Relaxed structures from a DFT study of the gas-phase reaction MoH2Cp2 + Si(OH)4 → MoH2(OSi(OH)3)Cp + CpH; second reactant: a molecular model of a silanol, in a model with no Si-H, surface modeled: silica

They can include metastable forms and fragments. Learned potentials proposed many of the starting structures.

A free molecule (5 C, 10 H, 1 Mo, 4 O and 1 Si atoms, singlet), relaxed in ωB97X-D3(BJ):
21
pbc="F F F"
Mo -0.16 -0.268 -0.413
C -1.875 -0.911 -1.581
H -2.39 -0.22 -2.249
C -0.786 -1.784 -1.931
H -0.304 -1.861 -2.905
C -0.48 -2.579 -0.788
H 0.311 -3.324 -0.728
C -1.326 -2.192 0.267
H -1.303 -2.59 1.279
C -2.186 -1.148 -0.197
H -2.965 -0.661 0.387
H 1.269 -1.123 -0.418
H -0.116 -0.474 1.245
O 0.604 1.418 -0.335
Si 1.353 2.327 0.803
O 2.222 1.366 1.804
H 1.845 0.491 1.955
O 2.401 3.405 0.163
H 3.291 3.08 -0.002
O 0.158 3.167 1.533
H 0.434 3.883 2.113

The reactants' complex (10 C, 16 H, 1 Mo, 4 O and 1 Si atoms, singlet), relaxed in ωB97X-D3(BJ):
32
pbc="F F F"
Mo 0.341 -0.07 1.262
C 0.245 -1.773 -0.243
H 0.095 -1.66 -1.315
C -0.773 -2.029 0.719
H -1.841 -2.074 0.511
C -0.169 -2.203 1.992
H -0.696 -2.408 2.921
C 1.241 -2.058 1.848
H 1.98 -2.178 2.637
C 1.494 -1.798 0.46
H 2.476 -1.68 0.006
C 2.094 1.152 0.637
H 2.964 0.712 0.153
C 1.927 1.335 2.05
H 2.635 1.071 2.833
C 0.68 1.999 2.236
H 0.25 2.289 3.192
C 0.088 2.214 0.962
H -0.875 2.689 0.782
C 0.952 1.69 -0.041
H 0.79 1.724 -1.117
H -1.288 0.269 1.032
H -0.375 -0.013 2.768
O -2.614 0.974 -3.979
H -2.993 1.826 -3.742
Si -1.556 0.332 -2.904
O -1.564 -1.29 -3.157
H -2.422 -1.687 -3.336
O -0.001 0.8 -3.147
H 0.417 0.463 -3.945
O -2.012 0.822 -1.431
H -1.489 0.559 -0.645
